Relaxed point defects in KSbO2 (C2/c)

Each is one defect in a periodic cell, named by the atoms that it adds and removes. Nearby atoms may have rearranged, and its site needn't be the most stable one. Unless it was free, the lattice is the bulk crystal's, which may come from another functional.

One O vacancy (K12O23Sb12, charge +2), loosely relaxed in r2SCAN:
47
Lattice="-3.1863 8.3209 4.604 -3.1863 -8.3209 4.604 8.6354 4.1604 4.5768" pbc="T T T"
Sb -0.696 0.811 1.126
Sb -2.138 -0.974 3.342
O -0.631 0.232 3.295
K 1.708 -1.152 3.394
K -2.321 2.982 3.424
K 5.438 3.038 3.413
Sb 1.553 3.391 3.433
O -0.037 -3.692 3.575
O 4.012 0.422 3.58
O -0.018 4.583 3.599
O -2.333 7.939 5.462
O 1.404 -4.539 5.586
O 1.482 3.765 5.586
Sb -0.114 -3.299 5.72
Sb 3.907 0.841 5.716
K 0.091 1.21 5.724
Sb -0.091 4.95 5.739
K -3.891 5.193 5.666
K 3.87 5.264 5.744
O -1.634 -4.546 5.907
O 2.371 -0.383 5.878
O -1.588 3.65 5.898
O 2.394 7.794 5.928
O 6.374 3.671 5.973
O -3.988 0.351 7.622
O -0.152 -3.63 7.869
O 3.797 0.523 7.875
O -0.159 4.568 7.882
O 3.883 8.692 7.875
Sb 2.312 -0.79 8.023
K 2.132 2.954 8.045
K -1.61 -1.157 8.107
K 6.127 -0.959 8.094
Sb -1.702 3.354 8.053
Sb 2.333 7.485 8.07
O 4.674 -3.706 8.222
O 0.738 0.389 8.197
O 5.251 4.461 8.806
O 2.249 -0.459 10.172
O 2.256 7.907 10.206
K -3.168 1.137 10.322
Sb 4.259 5.26 10.35
Sb 0.703 0.76 10.356
K 4.554 1.086 10.357
O 2.843 3.95 10.424
K 0.498 5.352 10.354
Sb 2.988 3.355 12.549

One Sb vacancy (K12O24Sb11, charge -3), loosely relaxed in r2SCAN:
47
Lattice="-3.1863 8.3209 4.604 -3.1863 -8.3209 4.604 8.6354 4.1604 4.5768" pbc="T T T"
O -0.918 0.403 3.216
K 1.383 -1.012 3.38
K -2.21 2.877 3.372
O 3.99 0.506 3.52
K 5.675 3.137 3.51
Sb 1.526 3.396 3.524
O 0.003 -3.767 3.603
O 0.025 4.693 3.594
O -1.747 7.036 5.37
O 5.368 -0.34 5.57
O 1.467 3.745 5.575
Sb -0.081 -3.356 5.732
Sb 3.868 0.947 5.709
K -0.116 1.11 5.7
K 4.037 5.243 5.739
O -2.458 -0.274 5.801
Sb -0.042 5.155 5.753
K -3.991 5.319 5.766
O -1.608 -4.584 5.902
O 2.37 -0.474 5.895
O -1.512 3.83 5.912
O 2.423 7.924 5.884
O 5.597 2.915 6.107
O -0.126 -3.696 7.903
O -4.162 0.537 7.892
O 3.82 0.501 7.874
K 2.382 3.091 7.946
O 3.848 8.764 7.887
Sb 2.315 -0.779 7.968
Sb 6.253 3.316 7.964
Sb -1.6 3.391 8.039
O -0.148 4.705 7.966
Sb 2.293 7.547 8.042
K 6.073 -1.286 8.109
K -1.726 -1.075 8.125
Sb -5.585 -0.866 8.11
O 0.796 0.463 8.182
O 4.829 4.715 8.191
O 4.787 -3.766 8.268
O 2.279 -0.408 10.191
O -1.734 3.719 10.222
K -3.375 1.105 10.339
K 4.651 1.345 10.321
O 3.13 3.871 10.275
Sb 4.648 5.079 10.327
Sb 0.772 0.843 10.367
K 0.786 5.291 10.397

One Sb vacancy (K12O24Sb11, charge -2, atomic moments summing to 0.8 μB), loosely relaxed in r2SCAN:
47
Lattice="-3.1863 8.3209 4.604 -3.1863 -8.3209 4.604 8.6354 4.1604 4.5768" pbc="T T T"
O -0.913 0.448 3.243
K 1.404 -1.003 3.34
Sb -2.364 -0.787 3.444
K -2.228 2.92 3.377
O 3.981 0.495 3.519
K 5.648 3.145 3.543
Sb 1.528 3.394 3.516
O 0.001 -3.761 3.614
O 0.023 4.691 3.603
O -1.785 6.973 5.267
O 1.468 3.747 5.582
Sb -0.068 -3.343 5.741
O -2.46 -0.314 5.727
Sb 3.863 0.93 5.708
K -0.07 1.143 5.718
K 3.989 5.259 5.749
Sb -3.981 0.909 5.754
Sb -0.044 5.13 5.752
O -1.604 -4.569 5.913
O 2.367 -0.463 5.889
O -1.52 3.81 5.911
O 2.417 7.925 5.879
O 5.63 2.859 6.202
O -0.12 -3.702 7.908
O -4.119 0.53 7.871
O 3.82 0.506 7.866
O 3.849 8.767 7.879
Sb 2.316 -0.78 7.977
K 2.362 3.083 7.97
Sb -1.608 3.382 8.042
O -0.148 4.685 7.96
Sb 2.291 7.549 8.036
K 6.093 -1.241 8.102
K -1.692 -1.092 8.106
O 4.776 -3.723 8.239
O 0.797 0.464 8.185
O 4.792 4.705 8.217
O 2.278 -0.402 10.183
O -1.734 3.718 10.226
O 2.181 7.967 10.17
K -3.317 1.127 10.328
K 4.658 1.256 10.32
K 4.641 9.451 10.344
Sb 0.762 0.845 10.361
O 3.136 3.839 10.357
K 0.736 5.325 10.377
Sb 3.035 3.36 12.629

One interstitial O atom (K12O25Sb12, charge -2), loosely relaxed in r2SCAN:
49
Lattice="-3.1863 8.3209 4.604 -3.1863 -8.3209 4.604 8.6354 4.1604 4.5768" pbc="T T T"
Sb -0.762 0.831 1.161
O -0.845 0.432 3.322
K 5.607 3.007 3.32
K -2.31 -5.276 3.444
K 1.606 -1.136 3.416
Sb 1.528 3.399 3.42
Sb -2.372 -0.804 3.473
O -0.053 4.56 3.522
O 4.065 0.556 3.587
O -0.001 -3.514 3.717
O -2.433 -0.396 5.631
O 1.39 3.734 5.584
O -2.421 7.893 5.607
O 1.404 -4.233 5.742
Sb -0.207 -3.125 5.721
Sb -0.192 4.933 5.711
O 2.376 -0.355 5.757
Sb 3.924 0.823 5.761
Sb -3.951 0.851 5.781
K -0.042 1.179 5.809
O -1.603 3.628 5.801
K 3.85 5.22 5.764
K -3.904 5.274 5.85
O -1.604 -4.53 5.889
O 6.359 3.725 5.893
O 2.492 8.089 5.91
O -0.226 4.718 7.843
O -0.248 -3.572 7.943
Sb 2.37 -1.064 7.949
O 3.841 0.287 7.857
O -4.026 0.46 7.934
K 6.187 7.189 7.944
K 2.261 3.085 8.033
Sb 2.403 7.621 8.017
O 3.904 8.834 8.042
K -1.637 -1.097 8.146
Sb -5.533 -0.816 8.074
O 0.848 0.193 8.15
O 4.764 -3.724 8.184
O 4.744 4.609 8.206
Sb -1.559 3.36 8.408
O 0.043 2.511 9.515
O 2.359 -1.047 9.966
Sb 0.97 0.82 10.152
O 2.238 7.871 10.207
K 4.539 1.073 10.29
K 0.785 5.221 10.269
K -3.189 1.182 10.389
O 3.189 3.737 10.498

One interstitial O atom (K12O25Sb12, charge -1, atomic moments summing to 0.7 μB), loosely relaxed in r2SCAN:
49
Lattice="-3.1863 8.3209 4.604 -3.1863 -8.3209 4.604 8.6354 4.1604 4.5768" pbc="T T T"
Sb -0.766 0.828 1.148
O -0.85 0.438 3.306
K 5.569 3.059 3.286
K -2.326 -5.277 3.424
K 1.599 -1.13 3.428
Sb 1.553 3.387 3.42
Sb -2.371 -0.814 3.457
O 0.002 -3.587 3.648
O 4.025 0.485 3.575
O -0.045 4.528 3.555
O -2.437 -0.383 5.607
O 1.433 3.726 5.586
O -2.409 7.921 5.608
O 1.43 -4.16 5.687
Sb -0.228 -3.132 5.694
Sb -3.969 0.846 5.75
Sb 3.918 0.843 5.736
Sb -0.136 4.931 5.733
K 3.869 5.215 5.733
O 2.418 -0.429 5.822
K -0.06 1.173 5.792
K -3.909 5.289 5.761
O -1.593 -4.56 5.875
O -1.581 3.647 5.899
O 6.361 3.715 5.876
O 2.441 7.897 5.899
O 3.888 8.832 7.845
O -0.248 -3.548 7.891
O 3.849 0.366 7.856
O -4.025 0.474 7.907
O -0.151 4.685 7.878
Sb 2.379 -0.963 7.951
K 6.252 7.151 8.014
Sb 2.373 7.575 8.032
K -1.671 -1.105 8.1
Sb -5.525 -0.807 8.067
K 2.207 3.032 8.082
O 4.773 -3.72 8.185
O 0.834 0.256 8.174
O 4.734 4.59 8.182
Sb -1.593 3.412 8.342
O 0.047 2.434 9.834
O 2.313 -0.79 10.065
Sb 0.859 0.706 10.247
O 2.307 7.984 10.18
K 4.583 1.1 10.31
K 0.783 5.203 10.309
K -3.17 1.18 10.359
O 3.188 3.715 10.499

One interstitial K atom (K13O24Sb12, charge +1), loosely relaxed in r2SCAN:
49
Lattice="-3.1863 8.3209 4.604 -3.1863 -8.3209 4.604 8.6354 4.1604 4.5768" pbc="T T T"
O -0.771 0.514 3.198
K 1.47 -1.061 3.407
K 5.378 2.991 3.447
Sb -2.259 -0.74 3.505
K -2.222 2.945 3.451
Sb 1.568 3.367 3.499
O -0.146 -3.696 3.578
O 0.074 4.647 3.589
O -2.472 7.845 5.495
O -2.321 -0.273 5.613
Sb 3.927 0.769 5.636
O 1.442 3.821 5.646
Sb 7.818 4.917 5.604
Sb -0.093 -3.378 5.741
K -3.912 -3.051 5.741
Sb -0.066 5.103 5.701
K 4.054 5.322 5.659
Sb -3.947 0.851 5.755
K -0.033 1.271 5.792
O -1.645 3.896 5.817
O -1.567 -4.671 5.943
O 2.237 -0.202 5.89
O 6.339 3.649 5.872
K 3.415 -2.588 6.014
O 2.431 7.536 5.999
K 2.951 3.064 7.639
O -0.079 -3.732 7.894
O -4.073 0.416 7.875
O 3.827 0.504 7.86
Sb -1.801 3.45 7.869
O -0.325 4.783 7.857
K -1.574 -1.08 8.046
K 6.215 -1.185 8.056
Sb 2.199 -0.573 8.116
O 3.885 8.178 8.089
O 4.885 4.709 8.169
Sb 2.207 7.132 8.156
O 0.829 8.566 8.168
O 0.817 0.778 8.423
K 0.893 3.287 9.524
O -1.739 3.72 10.132
O 2.087 7.652 10.239
O 2.294 -0.483 10.257
K -3.22 1.079 10.337
K 4.552 9.449 10.294
O 3.295 3.609 10.374
Sb 0.685 0.53 10.749
Sb 3.092 3.265 12.572
O 1.476 4.414 12.622

One interstitial Sb atom (K12O24Sb13, charge +3), loosely relaxed in r2SCAN:
49
Lattice="-3.1863 8.3209 4.604 -3.1863 -8.3209 4.604 8.6354 4.1604 4.5768" pbc="T T T"
O -0.803 0.479 3.231
K 1.514 -1.192 3.421
Sb 1.607 3.394 3.393
K -2.25 -4.653 3.515
Sb -2.315 -0.778 3.506
O 3.83 0.375 3.563
O 0.103 4.733 3.616
K 5.325 2.879 3.754
O 5.51 -0.024 5.479
O 1.547 3.744 5.538
O -2.46 7.783 5.539
O -2.428 -0.262 5.624
Sb 0.024 4.948 5.615
Sb 3.738 0.85 5.659
K 0.082 1.091 5.657
Sb 7.826 4.871 5.656
Sb 0.158 -3.399 5.819
O -1.485 3.65 5.79
K 3.937 5.319 5.755
O -1.533 -4.374 5.925
O 2.388 -0.578 5.897
O 2.27 7.842 5.858
O 6.3 3.658 5.98
Sb -1.944 3.002 7.628
O 3.744 8.915 7.709
O 3.819 0.399 7.813
O -4.253 0.571 7.835
O -0.013 -3.725 7.904
K 2.595 2.979 7.863
K 6.271 7.118 7.94
K -1.662 -1.098 7.955
Sb -5.538 -0.912 8.034
Sb 2.289 -0.831 8.023
O -0.097 3.681 8.098
Sb 2.27 7.596 8.059
O 0.735 0.428 8.204
O -2.944 4.563 8.187
O 4.761 4.601 8.175
Sb 0.161 3.579 10.05
O 2.249 -0.334 10.175
K 4.7 9.552 10.213
Sb 0.619 0.689 10.263
K -3.388 1.019 10.333
K 4.609 1.185 10.327
O -1.804 3.276 10.328
Sb 4.581 5.006 10.267
O 3.057 3.701 10.41
K 1.59 6.074 11.11
O 1.35 4.15 12.781

One interstitial Sb atom (K12O24Sb13, charge +2, atomic moments summing to 0.6 μB), loosely relaxed in r2SCAN:
49
Lattice="-3.1863 8.3209 4.604 -3.1863 -8.3209 4.604 8.6354 4.1604 4.5768" pbc="T T T"
O -0.792 0.45 3.241
K 1.56 -1.227 3.442
Sb 1.614 3.376 3.383
K -2.275 -4.479 3.533
Sb -2.322 -0.782 3.497
O 3.86 0.36 3.574
O 0.107 4.705 3.618
K 5.408 2.822 3.687
O 5.519 0.028 5.526
O 1.545 3.72 5.543
O -2.412 -0.29 5.624
K 0.088 1.084 5.649
Sb 0.013 4.915 5.63
O -2.435 7.787 5.55
Sb 3.742 0.89 5.659
Sb 7.851 4.87 5.668
K 3.945 5.284 5.741
Sb 0.171 -3.404 5.814
O -1.505 3.619 5.753
O -1.543 -4.371 5.941
O 2.399 -0.534 5.887
O 2.277 7.603 5.936
O 6.313 3.662 5.968
Sb -1.95 3.004 7.622
O 3.749 8.811 7.738
O 3.782 0.467 7.823
O 0.015 -3.767 7.9
O -4.212 0.591 7.86
K 2.532 2.971 7.938
K 6.221 7.143 7.89
K -1.666 -1.157 7.964
Sb -5.52 -0.88 8.019
Sb 2.285 -0.831 8.022
O -0.138 3.78 8.022
O 0.655 0.285 8.121
Sb 2.277 7.53 8.103
O -2.963 4.571 8.163
O 4.775 4.618 8.181
Sb 0.088 3.874 10.004
O 2.185 -0.316 10.132
Sb 0.491 0.665 10.235
K 4.727 9.553 10.179
K -3.331 0.978 10.346
K 4.547 1.187 10.346
O -1.826 3.259 10.271
Sb 4.636 5.033 10.282
O 3.113 3.76 10.436
K 1.666 6.141 11.208
O 1.378 4.186 12.803

O in place of one K atom (K11O25Sb12, charge -1), loosely relaxed in r2SCAN:
48
Lattice="-3.1863 8.3209 4.604 -3.1863 -8.3209 4.604 8.6354 4.1604 4.5768" pbc="T T T"
K -2.096 3.541 3.158
K 1.548 -1.205 3.288
O -0.779 0.328 3.259
K 5.664 2.903 3.388
Sb -2.348 -0.872 3.504
Sb 1.727 3.219 3.487
O 0.307 4.554 3.628
O -2.397 8.062 5.426
O -2.369 -0.284 5.549
Sb 3.844 0.766 5.62
Sb -3.883 0.975 5.628
O 2.296 -0.452 5.723
K -0.009 1.159 5.681
O 1.624 3.636 5.665
Sb 0.111 4.91 5.739
K 3.961 5.211 5.735
Sb 0.048 -3.469 5.765
Sb 7.796 5.009 5.776
O 2.311 7.732 5.813
O -1.356 -4.834 5.941
O -1.449 3.686 5.851
O 6.376 3.651 5.88
O 3.686 0.432 7.752
O -3.913 0.563 7.82
O 3.787 8.545 7.798
O 0.097 -3.9 7.901
K -1.715 -1.263 7.911
Sb 2.22 -0.884 7.905
O -0.029 4.508 7.879
O 6.052 10.227 7.926
Sb -1.574 3.292 7.991
Sb 2.242 7.362 7.965
O 0.683 0.331 8.096
O 0.753 8.651 8.086
O 4.639 -3.541 8.163
K 6.08 -0.756 8.157
K 2.399 2.9 8.179
O 4.743 4.537 8.166
O -3.081 4.562 8.175
O 2.107 -0.681 10.033
O 2.177 7.818 10.119
K 4.768 9.372 10.15
O -1.579 3.67 10.151
Sb 0.675 0.642 10.284
K -3.107 1.12 10.273
K 0.656 5.362 10.282
O 3.089 4.056 10.521
Sb 3.068 3.73 12.537

O in place of one K atom (K11O25Sb12, charge -3), loosely relaxed in r2SCAN:
48
Lattice="-3.1863 8.3209 4.604 -3.1863 -8.3209 4.604 8.6354 4.1604 4.5768" pbc="T T T"
Sb -0.71 0.561 1.05
K -2.137 3.426 3.108
O -0.831 0.47 3.254
K 5.559 2.853 3.438
K 1.505 -1.261 3.477
Sb 1.663 3.256 3.548
Sb -2.332 -0.787 3.57
O 3.948 0.354 3.567
O 0.08 -3.801 3.658
O 0.23 4.582 3.664
O -2.363 -0.1 5.58
Sb 3.846 0.766 5.728
K 0.01 1.21 5.697
Sb -3.803 1.283 5.671
O 1.57 3.679 5.734
K -3.92 5.19 5.711
O -2.395 7.681 5.711
Sb -0.025 -3.456 5.808
O 2.334 -0.488 5.793
Sb 0.069 4.964 5.826
K 3.947 5.202 5.754
O 6.416 3.469 5.896
O -1.474 3.716 5.917
O -1.393 -4.857 6.006
O 2.282 7.594 5.965
O -3.743 1.244 7.655
O 3.692 0.396 7.853
O 3.768 8.578 7.884
O 0.013 -3.847 7.956
K -1.772 -1.089 7.976
Sb 2.189 -0.891 7.99
O 0.679 0.324 8.045
O -0.077 4.633 7.953
Sb 2.233 7.352 8.021
Sb -1.549 3.29 8.106
O 4.758 4.535 8.075
K 6.123 -0.964 8.198
K 2.487 2.885 8.32
O 1.966 -0.712 10.063
K -3.292 0.946 10.251
O -1.607 3.749 10.254
O 2.204 7.886 10.251
Sb 0.653 0.731 10.417
O 3.189 4.332 10.423
K 0.704 5.331 10.421
O 2.396 1.771 11.167
Sb 3.234 3.258 12.144
O 1.568 4.191 12.718

O in place of one K atom (K11O25Sb12, charge -2, atomic moments summing to 0.7 μB), loosely relaxed in r2SCAN:
48
Lattice="-3.1863 8.3209 4.604 -3.1863 -8.3209 4.604 8.6354 4.1604 4.5768" pbc="T T T"
Sb -0.629 0.627 1.132
K -2.149 3.214 3.239
O -0.683 0.31 3.324
K 1.574 -1.27 3.45
K 5.675 2.949 3.383
Sb 1.695 3.239 3.526
O 0.034 -3.813 3.606
Sb -2.334 -0.734 3.58
O 0.211 4.515 3.645
O -2.304 -0.181 5.646
O -2.388 7.651 5.594
Sb 3.884 0.782 5.708
K 0.054 1.174 5.737
O 1.599 3.68 5.7
K -3.916 5.248 5.717
Sb -0.039 -3.463 5.769
Sb -3.768 1.147 5.81
Sb 0.07 4.936 5.774
K 4.018 5.195 5.764
O 2.35 -0.456 5.852
O 6.416 3.621 5.915
O -1.474 3.697 5.889
O -1.388 -4.872 5.983
O 2.313 7.498 5.976
O -4.002 0.561 7.816
O 0.014 -3.819 7.925
O 3.76 0.448 7.851
O -0.083 4.566 7.914
O 3.796 8.605 7.853
K -1.744 -1.246 7.985
Sb 2.275 -0.827 8.036
Sb -1.589 3.296 8.055
Sb 2.3 7.334 8.097
K 6.092 -1.031 8.188
O 0.737 0.417 8.175
K 2.424 2.922 8.241
O 4.983 4.889 8.195
O 0.786 8.602 8.188
O 2.106 -0.55 10.134
O -1.64 3.717 10.186
O 2.249 7.89 10.239
K -3.239 0.931 10.316
O 3.222 4.237 10.332
Sb 0.575 0.664 10.366
K 0.7 5.201 10.366
O 1.436 2.385 10.751
Sb 3.095 3.33 12.183
O 1.632 4.543 12.764

O in place of one Sb atom (K12O25Sb11, charge +1), loosely relaxed in r2SCAN:
48
Lattice="-3.1863 8.3209 4.604 -3.1863 -8.3209 4.604 8.6354 4.1604 4.5768" pbc="T T T"
K -2.288 2.842 3.311
K 1.441 -0.837 3.389
K 5.412 3.012 3.354
Sb 1.56 3.475 3.546
O -0.195 -3.9 3.623
Sb -2.28 -0.758 3.555
O -0.904 0.532 3.591
O 4.004 0.503 3.606
O -0.068 4.662 3.675
O 7.678 4.538 5.274
O -0.914 6.733 5.476
O 1.455 -4.435 5.565
O 6.567 3.691 5.624
Sb -0.172 -3.311 5.714
K -3.954 -3.078 5.712
O -2.633 -0.573 5.678
Sb 3.932 0.854 5.747
O 1.472 4.184 5.677
Sb -0.301 4.962 5.693
K 4.06 5.369 5.718
O 2.347 -0.322 5.888
K -0.062 1.195 5.88
O -1.706 3.652 5.869
O 2.386 7.956 5.916
O -1.625 -4.642 6.031
O -0.388 4.891 7.739
O -0.148 -3.58 7.882
Sb -5.489 -0.939 7.943
O -4.13 0.442 7.927
O 3.842 0.475 7.879
O 3.869 8.712 7.905
Sb 2.295 -0.746 8.027
K 2.34 3.086 8.006
Sb 2.299 7.516 8.031
K 6.1 -1.277 8.142
K -1.68 -1.093 8.15
Sb -1.714 3.408 8.092
O 0.799 0.524 8.247
O 4.719 4.576 8.198
O 4.74 -3.856 8.377
O 2.277 -0.401 10.173
O 2.204 7.853 10.206
Sb 4.619 4.988 10.295
K 0.607 5.398 10.288
Sb 0.758 0.843 10.394
K -3.227 1.078 10.358
K 4.567 9.413 10.351
O 3.01 3.784 10.536

O in place of one Sb atom (K12O25Sb11, charge -1), loosely relaxed in r2SCAN:
48
Lattice="-3.1863 8.3209 4.604 -3.1863 -8.3209 4.604 8.6354 4.1604 4.5768" pbc="T T T"
K 1.368 -0.944 3.409
K 5.402 2.929 3.363
K -2.252 2.965 3.437
Sb -2.28 -0.684 3.516
Sb 1.529 3.382 3.506
O -0.03 -3.745 3.607
O 3.982 0.424 3.602
O -0.89 0.597 3.621
O 0.054 4.695 3.638
O 7.443 4.773 5.14
O -1.867 7.167 5.414
O -2.661 -0.599 5.61
O 1.503 3.716 5.605
O 6.463 3.804 5.598
Sb -0.095 -3.354 5.733
Sb 3.94 0.805 5.746
K 4.036 5.312 5.691
K -3.964 -3.027 5.75
Sb 0.024 5.087 5.823
K -3.975 5.336 5.784
O -1.622 -4.586 5.907
O 2.357 -0.367 5.909
K 0.011 1.291 5.882
O -1.523 3.847 5.931
O 2.387 7.928 5.898
O -0.119 -3.711 7.891
O -4.086 0.41 7.863
O 3.863 0.413 7.892
O 3.844 8.713 7.913
Sb 2.305 -0.795 8.049
K 2.365 3.1 8.034
Sb -1.653 3.379 8.036
O -0.117 4.61 7.972
Sb 2.306 7.474 8.025
K 6.164 -1.297 8.101
K -1.645 -1.099 8.057
O 4.768 4.668 8.132
Sb -5.478 -0.983 8.151
O 0.808 0.472 8.242
O 4.663 -3.864 8.333
O 2.271 -0.429 10.195
O -1.758 3.719 10.195
O 2.214 7.811 10.201
Sb 4.614 5.018 10.33
Sb 0.754 0.825 10.394
K -3.347 1.049 10.357
O 2.962 4.014 10.404
K 0.623 5.311 10.4

O in place of one Sb atom (K12O25Sb11, charge -3), loosely relaxed in r2SCAN:
48
Lattice="-3.1863 8.3209 4.604 -3.1863 -8.3209 4.604 8.6354 4.1604 4.5768" pbc="T T T"
K 1.531 -1.144 3.449
O -0.686 0.179 3.529
K 5.7 3.27 3.5
O 0.033 -3.731 3.635
O 3.871 0.414 3.562
Sb 1.526 3.467 3.585
Sb -2.288 -0.855 3.659
O 0.103 4.837 3.681
O -1.825 7.382 5.455
O 5.354 -0.271 5.563
O 1.445 -4.553 5.661
Sb 3.707 0.833 5.712
Sb -3.938 1.013 5.702
O 1.502 3.834 5.651
K -3.845 5.342 5.693
Sb -0.103 -3.326 5.768
O -2.438 -0.276 5.766
K -0.101 1.266 5.785
Sb 0.009 5.185 5.831
O -1.639 -4.568 5.949
O 4.82 2.723 5.915
K 3.942 5.308 5.852
O 2.387 8 5.891
O 2.397 -0.754 5.974
O -1.471 3.894 5.996
O 6.211 3.438 6.089
K 7.437 5.893 6.141
O -0.111 -3.666 7.936
O 3.791 0.394 7.922
O -4.065 0.653 7.861
K 2.515 3.051 7.95
O 3.692 9.035 7.881
K 6.258 -1.004 7.977
O -0.066 4.696 8.04
K -1.718 -1.004 8.129
Sb 2.296 -0.89 8.052
Sb -1.558 3.427 8.096
Sb 2.315 7.638 8.062
Sb -5.585 -0.612 8.201
O 0.803 0.391 8.183
O 4.96 4.729 8.204
O 4.894 -3.374 8.364
O 2.234 -0.419 10.284
O 3.179 3.974 10.262
Sb 0.759 0.883 10.359
K -3.311 1.189 10.369
K 0.86 5.33 10.417
K 4.479 1.338 10.486

O in place of one Sb atom (K12O25Sb11, charge +2, atomic moments summing to 0.8 μB), loosely relaxed in r2SCAN:
48
Lattice="-3.1863 8.3209 4.604 -3.1863 -8.3209 4.604 8.6354 4.1604 4.5768" pbc="T T T"
K -2.263 2.837 3.302
K 5.387 3.027 3.328
K 1.425 -0.875 3.389
Sb 1.561 3.491 3.531
O -0.178 -3.838 3.62
Sb -2.293 -0.738 3.607
O -0.902 0.527 3.566
O 3.997 0.499 3.626
O -0.067 4.687 3.66
O 7.653 4.522 5.296
O -0.935 6.749 5.449
O 1.467 -4.415 5.552
O 6.533 3.738 5.607
Sb -0.158 -3.285 5.722
O -2.61 -0.54 5.686
O 1.469 4.203 5.656
Sb -0.307 4.972 5.675
K 4.007 5.362 5.74
Sb 3.933 0.816 5.753
O 2.339 -0.343 5.904
K -0.087 1.199 5.877
O -1.721 3.675 5.856
O 2.373 7.961 5.926
O -1.615 -4.613 6.021
O -0.368 4.906 7.719
O -0.125 -3.582 7.883
O -4.11 0.424 7.931
O 3.853 0.433 7.864
O 3.874 8.71 7.885
Sb -5.436 -0.984 7.987
Sb 2.285 -0.755 8.022
K 2.304 3.117 8.002
Sb 2.297 7.527 8.026
K 6.142 -1.271 8.147
K -1.674 -1.097 8.147
Sb -1.717 3.438 8.078
O 4.699 4.578 8.22
O 0.799 0.521 8.256
O 4.769 -3.887 8.43
O 2.273 -0.431 10.151
O 2.217 7.832 10.184
K 4.685 1.076 10.279
Sb 4.592 4.98 10.325
K 0.63 5.359 10.286
K 4.57 9.404 10.348
Sb 0.762 0.819 10.387
K -3.245 1.101 10.366
O 3.029 3.727 10.565

O in place of one Sb atom (K12O25Sb11, charge -2, atomic moments summing to 0.7 μB), loosely relaxed in r2SCAN:
48
Lattice="-3.1863 8.3209 4.604 -3.1863 -8.3209 4.604 8.6354 4.1604 4.5768" pbc="T T T"
K 1.521 -1.131 3.393
O -0.731 0.172 3.537
O 3.868 0.39 3.547
K 5.668 3.28 3.51
O 0.059 -3.712 3.63
Sb 1.554 3.44 3.572
Sb -2.291 -0.917 3.673
O 0.107 4.783 3.687
O -1.959 7.375 5.304
O 5.356 -0.257 5.555
O 1.458 -4.545 5.661
Sb 3.705 0.846 5.697
Sb -3.903 1.026 5.692
O 1.523 3.811 5.662
K -3.836 5.33 5.67
Sb -0.084 -3.313 5.771
O -2.44 -0.258 5.811
K -0.049 1.229 5.79
Sb 0.008 5.094 5.833
O 4.823 2.724 5.924
K 3.939 5.297 5.871
O 2.401 8.001 5.9
O -1.619 -4.567 5.955
O 2.376 -0.726 5.958
O -1.483 3.815 5.992
O 6.211 3.426 6.137
K 7.442 5.893 6.14
O -0.102 -3.666 7.939
O 3.779 0.425 7.904
O -4.042 0.811 7.896
O 3.707 9.058 7.874
Sb 2.304 -0.882 8.043
K 6.255 -0.87 7.969
K 2.491 3.039 8.014
O -0.046 4.625 8.007
K -1.661 -1.053 8.145
Sb -5.585 -0.376 8.103
Sb -1.572 3.389 8.1
Sb 2.336 7.65 8.067
O 0.803 0.388 8.199
O 4.818 -3.271 8.26
O 4.838 4.576 8.278
O 2.252 -0.425 10.285
Sb 0.775 0.877 10.349
K 0.794 5.391 10.342
K -3.227 1.228 10.384
K 4.516 1.248 10.493
O 3.205 3.891 10.51

K in place of one O atom (K13O23Sb12, charge +1), loosely relaxed in r2SCAN:
48
Lattice="-3.1863 8.3209 4.604 -3.1863 -8.3209 4.604 8.6354 4.1604 4.5768" pbc="T T T"
Sb -0.82 0.743 1.193
K 1.622 -1.204 3.41
O -0.938 0.232 3.413
K 5.458 2.995 3.414
Sb 1.56 3.537 3.394
O 3.935 0.399 3.604
O 0.017 4.746 3.569
Sb -0.007 -3.596 5.516
O 1.589 4.13 5.561
K 3.931 5.396 5.642
Sb 3.857 0.82 5.714
O -2.517 7.813 5.662
Sb -3.857 0.691 5.812
O -1.46 3.595 5.805
Sb -0.139 5.06 5.766
O -1.622 -4.681 5.862
K -0.534 -0.604 5.909
O 2.29 -0.413 5.871
K 0.632 1.812 5.861
O 6.282 3.631 5.882
O 2.35 7.867 5.947
O -0.092 -3.59 7.71
O 3.74 0.511 7.853
Sb -1.603 3.1 7.915
Sb 6.042 3.29 7.907
O -0.179 4.493 7.864
O 3.806 8.777 7.872
K 6.183 -1.29 7.963
Sb 2.3 -0.82 8.043
O -4.125 0.401 8.033
K 6.169 7.118 8.025
K 2.346 3.232 8.101
O -3.22 4.209 8.066
O 4.651 4.646 8.11
Sb 2.305 7.498 8.082
O 0.679 0.32 8.153
O 4.662 -3.756 8.255
K -1.926 -1.125 8.375
O -1.744 3.414 10.089
O 2.197 -0.424 10.157
O 2.207 7.93 10.213
Sb 0.662 0.812 10.342
K 4.526 1.076 10.315
K 4.653 9.359 10.314
K -3.352 1.11 10.447
K 0.703 5.242 10.352
O 3.087 3.743 10.548
Sb 3.004 3.308 12.646

K in place of one O atom (K13O23Sb12, charge +3), loosely relaxed in r2SCAN:
48
Lattice="-3.1863 8.3209 4.604 -3.1863 -8.3209 4.604 8.6354 4.1604 4.5768" pbc="T T T"
Sb -0.692 0.808 1.141
K 1.778 -1.265 3.322
Sb -2.141 -1.059 3.289
O -0.648 0.173 3.325
Sb 1.536 3.485 3.269
K 5.44 3.013 3.445
K -2.414 -5.199 3.541
O 0.036 -3.59 3.588
O 4.048 0.387 3.635
O -0.129 4.498 3.562
K 0.845 1.19 5.284
O 1.5 3.778 5.494
O -2.305 7.961 5.482
K -3.822 5.082 5.638
O 1.365 -4.405 5.676
Sb -0.12 -3.102 5.721
K 3.88 5.225 5.711
O -1.686 -4.298 5.843
Sb 4.043 0.704 5.797
Sb -0.196 4.745 5.753
O 2.553 -0.593 5.856
O 2.321 7.808 5.909
O -1.543 3.311 5.954
O 6.368 3.688 5.956
K -1.589 0.683 6.469
O -4.085 0.41 7.508
O -0.219 -3.478 7.83
O 3.864 8.747 7.801
O 3.823 0.338 7.898
O -0.137 4.469 7.9
K 6.248 7.091 7.947
Sb 2.271 -0.916 8
O 0.708 0.321 8.039
K 2.115 2.851 7.953
Sb 2.37 7.474 8.025
O 4.681 -3.736 8.243
Sb -1.72 3.366 8.255
K -1.864 -1.47 8.4
O 5.256 4.308 8.88
O 2.152 -0.499 10.115
Sb 3.992 5.163 10.186
O 2.396 7.814 10.203
Sb 0.64 0.749 10.266
K 4.432 1.111 10.313
K -3.189 1.142 10.415
O 2.744 3.718 10.391
K 0.517 5.269 10.378
Sb 2.988 3.325 12.588
